Relaxed structures: F-43m CdSe(100) on Fd-3m Ge(100)

4 cells of CdSe(100) on 5 of Ge(100), with [01-1] along [01-3]; the film is strained by +3.5% and +3.5% in the plane and −5.4% along its normal. The learned potential PET-MAD placed the film on the substrate, for up to three pairs of terminations. DFT then relaxed up to 6 Å on each side of the interface, with the rest of the substrate held and the rest of the film rigid, and the same atoms of each slab alone.

The interface (32 Cd, 80 Ge, 10 H and 32 Se atoms), relaxed in r2SCAN+rVV10:
154
Lattice="4.0008 8.0016 0 -8.0016 4.0008 0 0 0 60.48" pbc="T T F"
H -2.807 2.016 6.876
H -1.188 2.007 6.881
H -6.807 6.016 6.876
H -5.189 6.008 6.881
H -2.807 6.016 6.876
H -1.188 6.008 6.881
H 1.194 6.016 6.876
H 2.812 6.008 6.881
H -2.807 10.017 6.876
H -1.188 10.009 6.881
Ge -3.996 2.009 7.82
Ge 0.005 2.009 7.82
Ge -3.996 6.01 7.82
Ge 0.005 6.01 7.82
Ge -3.996 10.011 7.82
Ge 0.003 0.008 9.198
Ge -3.997 4.009 9.198
Ge 0.003 4.009 9.198
Ge -3.997 8.01 9.198
Ge 0.003 8.01 9.198
Ge -5.998 4.005 10.607
Ge -1.997 4.005 10.607
Ge 2.004 4.005 10.607
Ge -1.997 8.006 10.607
Ge 2.004 8.006 10.607
Ge -1.999 2.005 12.028
Ge -6 6.005 12.028
Ge -1.999 6.005 12.028
Ge 2.001 6.005 12.028
Ge -2 10.006 12.028
Ge -4.001 2 13.444
Ge 0 2 13.444
Ge -4.001 6.001 13.444
Ge 0 6.001 13.444
Ge -4.001 10.002 13.444
Ge 0 0 14.859
Ge -4.001 4.001 14.859
Ge 0 4.001 14.859
Ge -4.001 8.002 14.859
Ge 0 8.002 14.859
Ge -6.001 4.001 16.273
Ge -2 4.001 16.273
Ge 2 4.001 16.273
Ge -2 8.002 16.273
Ge 2 8.002 16.273
Ge -2 2 17.688
Ge -6.001 6.001 17.688
Ge -2 6.001 17.688
Ge 2 6.001 17.688
Ge -2 10.002 17.688
Ge -4.001 2 19.102
Ge 0 2 19.102
Ge -4.001 6.001 19.102
Ge 0 6.001 19.102
Ge -4.001 10.002 19.102
Ge 0 0 20.517
Ge -4.001 4.001 20.517
Ge 0 4.001 20.517
Ge -4.001 8.002 20.517
Ge 0 8.002 20.517
Ge -6.001 4.001 21.931
Ge -2 4.001 21.931
Ge 2 4.001 21.931
Ge -2 8.002 21.931
Ge 2 8.002 21.931
Ge -2 2 23.346
Ge -6.001 6.001 23.346
Ge -2 6.001 23.346
Ge 2 6.001 23.346
Ge -2 10.002 23.346
Ge -3.997 2.096 24.727
Ge -0.009 5.957 24.705
Ge 0.006 1.928 24.783
Ge -4.01 6.101 24.788
Ge -4.016 9.96 24.788
Ge -0.03 8.024 25.958
Ge -0.011 3.959 26.128
Ge -4.039 4.118 26.171
Ge -4.011 11.909 26.24
Ge -4.034 8.043 26.354
Ge -2.004 4.08 27.544
Ge 1.855 7.904 27.466
Ge -1.847 8.154 27.553
Ge -5.989 3.916 27.673
Ge 1.835 4.035 27.736
Ge -2.573 1.989 28.672
Ge -1.283 6.116 28.764
Ge 1.243 6.078 29.045
Ge -6.321 5.916 29.052
Ge -1.186 10.016 29.105
Se -0.603 1.543 30.206
Cd -4.677 5.936 31.02
Se -2.165 6.44 30.958
Cd 2.058 6.959 31.396
Cd -1.822 9.098 31.483
Cd -0.281 3.021 32.383
Se -3.874 10.14 32.93
Se 0.214 8.111 33.04
Se -2.294 4.191 33.316
Se -5.983 6.245 33.29
Cd -0.939 6.144 34.51
Cd -2.977 2.052 34.627
Cd -6.967 4.06 34.579
Cd -4.86 8.299 34.615
Se -0.938 1.144 36.022
Se -4.939 3.144 36.022
Se 1.062 5.145 36.022
Se -2.938 7.145 36.022
Cd 0.062 3.144 37.467
Cd -3.939 5.145 37.467
Cd 2.063 7.145 37.467
Cd -1.938 9.146 37.467
Se -1.938 4.144 38.913
Se -5.939 6.145 38.913
Se 0.062 8.145 38.913
Se -3.939 10.146 38.913
Cd -2.938 2.144 40.358
Cd -6.939 4.144 40.358
Cd -0.938 6.145 40.358
Cd -4.939 8.145 40.358
Se -0.938 1.144 41.803
Se -4.939 3.144 41.803
Se 1.062 5.145 41.803
Se -2.938 7.145 41.803
Cd 0.062 3.144 43.249
Cd -3.939 5.145 43.249
Cd 2.063 7.145 43.249
Cd -1.938 9.146 43.249
Se -1.938 4.144 44.694
Se -5.939 6.145 44.694
Se 0.062 8.145 44.694
Se -3.939 10.146 44.694
Cd -2.938 2.144 46.14
Cd -6.939 4.144 46.14
Cd -0.938 6.145 46.14
Cd -4.939 8.145 46.14
Se -0.938 1.144 47.585
Se -4.939 3.144 47.585
Se 1.062 5.145 47.585
Se -2.938 7.145 47.585
Cd 0.052 3.12 49.021
Cd -3.928 5.167 49.016
Cd 2.074 7.167 49.016
Cd -1.948 9.121 49.021
Se -1.936 4.151 50.486
Se -5.932 6.154 50.488
Se 0.07 8.154 50.488
Se -3.937 10.153 50.486
Cd -3.429 2.41 51.84
Cd -6.434 3.91 51.835
Cd -0.433 5.91 51.835
Cd -5.429 8.411 51.84
Se -4.969 3.09 53.691
Se 1.032 5.09 53.691

The strained slab of F-43m CdSe(100) alone (32 Cd and 32 Se atoms), relaxed in r2SCAN+rVV10:
64
Lattice="4.0008 8.0016 0 -8.0016 4.0008 0 0 0 38.4" pbc="T T F"
Se -1.154 1.268 7.315
Se -3.154 7.27 7.315
Cd -0.398 2.763 9.162
Cd -3.9 5.77 9.162
Cd 2.102 7.77 9.162
Cd -2.398 8.764 9.162
Se -2.149 4.266 10.518
Se -6.15 6.266 10.521
Se -0.149 8.267 10.521
Se -4.15 10.267 10.518
Cd -3.165 2.275 11.978
Cd -7.128 4.253 11.977
Cd -1.127 6.253 11.977
Cd -5.166 8.276 11.978
Se -1.145 1.264 13.418
Se -5.146 3.265 13.418
Se 0.856 5.265 13.418
Se -3.145 7.266 13.418
Cd -0.145 3.265 14.864
Cd -4.146 5.265 14.864
Cd 1.856 7.266 14.864
Cd -2.145 9.266 14.864
Se -2.145 4.265 16.309
Se -6.146 6.265 16.309
Se -0.145 8.266 16.309
Se -4.146 10.266 16.309
Cd -3.145 2.265 17.755
Cd -7.146 4.265 17.755
Cd -1.145 6.265 17.755
Cd -5.146 8.266 17.755
Se -1.145 1.264 19.2
Se -5.146 3.265 19.2
Se 0.856 5.265 19.2
Se -3.145 7.266 19.2
Cd -0.145 3.265 20.645
Cd -4.146 5.265 20.645
Cd 1.856 7.266 20.645
Cd -2.145 9.266 20.645
Se -2.145 4.265 22.091
Se -6.146 6.265 22.091
Se -0.145 8.266 22.091
Se -4.146 10.266 22.091
Cd -3.145 2.265 23.536
Cd -7.146 4.265 23.536
Cd -1.145 6.265 23.536
Cd -5.146 8.266 23.536
Se -1.145 1.264 24.981
Se -5.146 3.265 24.981
Se 0.856 5.265 24.981
Se -3.145 7.266 24.981
Cd -0.155 3.24 26.417
Cd -4.135 5.287 26.413
Cd 1.867 7.287 26.413
Cd -2.155 9.242 26.417
Se -2.143 4.272 27.882
Se -6.139 6.274 27.884
Se -0.138 8.275 27.884
Se -4.144 10.273 27.882
Cd -3.636 2.531 29.236
Cd -6.641 4.03 29.231
Cd -0.64 6.031 29.231
Cd -5.636 8.532 29.236
Se -5.176 3.211 31.087
Se 0.825 5.211 31.087

The interface (32 Cd, 80 Ge, 10 H and 32 Se atoms), relaxed in r2SCAN+rVV10:
154
Lattice="4.0008 8.0016 0 -8.0016 4.0008 0 0 0 60.48" pbc="T T F"
H -2.807 2.016 7.853
H -1.188 2.007 7.858
H -6.807 6.016 7.853
H -5.189 6.008 7.858
H -2.807 6.016 7.853
H -1.188 6.008 7.858
H 1.194 6.016 7.853
H 2.812 6.008 7.858
H -2.807 10.017 7.853
H -1.188 10.009 7.858
Ge -3.996 2.009 8.797
Ge 0.005 2.009 8.797
Ge -3.996 6.01 8.797
Ge 0.005 6.01 8.797
Ge -3.996 10.011 8.797
Ge 0.003 0.008 10.174
Ge -3.997 4.009 10.174
Ge 0.003 4.009 10.174
Ge -3.997 8.01 10.174
Ge 0.003 8.01 10.174
Ge -5.998 4.005 11.584
Ge -1.997 4.005 11.584
Ge 2.004 4.005 11.584
Ge -1.997 8.006 11.584
Ge 2.004 8.006 11.584
Ge -1.999 2.005 13.005
Ge -6 6.005 13.005
Ge -1.999 6.005 13.005
Ge 2.001 6.005 13.005
Ge -2 10.006 13.005
Ge -4.001 2 14.421
Ge 0 2 14.421
Ge -4.001 6.001 14.421
Ge 0 6.001 14.421
Ge -4.001 10.002 14.421
Ge 0 0 15.836
Ge -4.001 4.001 15.836
Ge 0 4.001 15.836
Ge -4.001 8.002 15.836
Ge 0 8.002 15.836
Ge -6.001 4.001 17.25
Ge -2 4.001 17.25
Ge 2 4.001 17.25
Ge -2 8.002 17.25
Ge 2 8.002 17.25
Ge -2 2 18.665
Ge -6.001 6.001 18.665
Ge -2 6.001 18.665
Ge 2 6.001 18.665
Ge -2 10.002 18.665
Ge -4.001 2 20.079
Ge 0 2 20.079
Ge -4.001 6.001 20.079
Ge 0 6.001 20.079
Ge -4.001 10.002 20.079
Ge 0 0 21.494
Ge -4.001 4.001 21.494
Ge 0 4.001 21.494
Ge -4.001 8.002 21.494
Ge 0 8.002 21.494
Ge -6.001 4.001 22.908
Ge -2 4.001 22.908
Ge 2 4.001 22.908
Ge -2 8.002 22.908
Ge 2 8.002 22.908
Ge -2 2 24.323
Ge -6.001 6.001 24.323
Ge -2 6.001 24.323
Ge 2 6.001 24.323
Ge -2 10.002 24.323
Ge -0.006 2.094 25.717
Ge -3.98 5.905 25.736
Ge -4.007 9.917 25.689
Ge -3.989 2.01 25.791
Ge -0.019 6.045 25.757
Ge 3.992 7.999 26.911
Ge -4.032 7.892 27.102
Ge -0.044 4.088 27.224
Ge -0.004 8.024 27.233
Ge -3.966 3.974 27.298
Ge -6.14 4.115 28.446
Ge 2.142 7.869 28.454
Ge -5.991 7.987 28.558
Ge -2.086 8.001 28.595
Ge -1.981 4.074 28.862
Ge -2.789 10.091 29.69
Ge -1.205 1.839 29.81
Ge 2.717 5.93 29.876
Ge -6.695 6.023 29.894
Ge -1.635 6.23 30.208
Cd 0.756 6.471 31.456
Cd -5.286 5.001 31.767
Se 2.115 8.855 32.11
Se -1.927 10.451 32.094
Se -3.277 6.599 32.182
Se 0.198 4.091 32.482
Cd -3.907 11.686 33.483
Cd 0.133 9.634 33.657
Cd -1.581 5.401 33.831
Cd -5.641 7.668 33.761
Se -6.62 5.482 35.064
Se -0.648 7.556 35.13
Se -4.606 9.653 35.105
Se -2.737 3.458 35.199
Cd -0.66 2.528 36.565
Cd -4.661 4.528 36.565
Cd 1.34 6.528 36.565
Cd -2.661 8.529 36.565
Se 0.34 4.528 38.011
Se -3.661 6.528 38.011
Se 2.34 8.529 38.011
Se -1.661 10.529 38.011
Cd -1.661 5.528 39.456
Cd -5.662 7.529 39.456
Cd 0.34 9.529 39.456
Cd -3.661 11.529 39.456
Se -2.661 3.528 40.901
Se -6.662 5.528 40.901
Se -0.661 7.529 40.901
Se -4.661 9.529 40.901
Cd -0.66 2.528 42.347
Cd -4.661 4.528 42.347
Cd 1.34 6.528 42.347
Cd -2.661 8.529 42.347
Se 0.34 4.528 43.792
Se -3.661 6.528 43.792
Se 2.34 8.529 43.792
Se -1.661 10.529 43.792
Cd -1.661 5.528 45.237
Cd -5.662 7.529 45.237
Cd 0.34 9.529 45.237
Cd -3.661 11.529 45.237
Se -2.661 3.528 46.683
Se -6.662 5.528 46.683
Se -0.661 7.529 46.683
Se -4.661 9.529 46.683
Cd -0.66 2.528 48.128
Cd -4.661 4.528 48.128
Cd 1.34 6.528 48.128
Cd -2.661 8.529 48.128
Se 0.332 4.518 49.57
Se -3.657 6.542 49.573
Se 2.344 8.542 49.573
Se -1.668 10.519 49.57
Cd -1.66 5.53 51.044
Cd -5.666 7.528 51.047
Cd 0.336 9.528 51.047
Cd -3.66 11.532 51.044
Se -2.861 3.63 52.522
Se -6.475 5.435 52.53
Se -0.474 7.435 52.53
Se -4.861 9.631 52.522
Cd -0.669 2.531 52.58
Cd -2.67 8.532 52.58

The strained slab of F-43m CdSe(100) alone (32 Cd and 32 Se atoms), relaxed in r2SCAN+rVV10:
64
Lattice="4.0008 8.0016 0 -8.0016 4.0008 0 0 0 33.6" pbc="T T F"
Se 0.248 4.306 6.618
Cd -4.652 4.501 6.568
Cd 1.351 6.499 6.567
Se -3.561 6.695 6.626
Se 2.439 8.695 6.625
Se -1.752 10.31 6.62
Cd -1.654 5.498 8.1
Cd -5.66 7.499 8.103
Cd 0.341 9.499 8.103
Cd -3.656 11.499 8.099
Se -2.668 3.504 9.576
Se -6.647 5.492 9.577
Se -0.646 7.493 9.577
Se -4.668 9.505 9.576
Cd -0.657 2.495 11.018
Cd -4.658 4.495 11.018
Cd 1.343 6.496 11.018
Cd -2.658 8.496 11.018
Se 0.343 4.495 12.463
Se -3.658 6.496 12.463
Se 2.343 8.496 12.463
Se -1.658 10.497 12.463
Cd -1.658 5.496 13.909
Cd -5.658 7.496 13.909
Cd 0.343 9.496 13.909
Cd -3.658 11.497 13.909
Se -2.658 3.495 15.354
Se -6.659 5.496 15.354
Se -0.657 7.496 15.354
Se -4.658 9.496 15.354
Cd -0.657 2.495 16.8
Cd -4.658 4.495 16.8
Cd 1.343 6.496 16.8
Cd -2.658 8.496 16.8
Se 0.343 4.495 18.245
Se -3.658 6.496 18.245
Se 2.343 8.496 18.245
Se -1.658 10.497 18.245
Cd -1.658 5.496 19.69
Cd -5.658 7.496 19.69
Cd 0.343 9.496 19.69
Cd -3.658 11.497 19.69
Se -2.658 3.495 21.136
Se -6.659 5.496 21.136
Se -0.657 7.496 21.136
Se -4.658 9.496 21.136
Cd -0.657 2.495 22.581
Cd -4.658 4.495 22.581
Cd 1.343 6.496 22.581
Cd -2.658 8.496 22.581
Se 0.335 4.485 24.023
Se -3.654 6.509 24.026
Se 2.347 8.509 24.026
Se -1.665 10.486 24.023
Cd -1.656 5.498 25.497
Cd -5.662 7.495 25.5
Cd 0.339 9.496 25.5
Cd -3.657 11.499 25.497
Cd -0.666 2.498 27.033
Se -2.858 3.597 26.975
Se -6.472 5.402 26.983
Se -0.471 7.402 26.983
Cd -2.667 8.5 27.033
Se -4.858 9.598 26.975
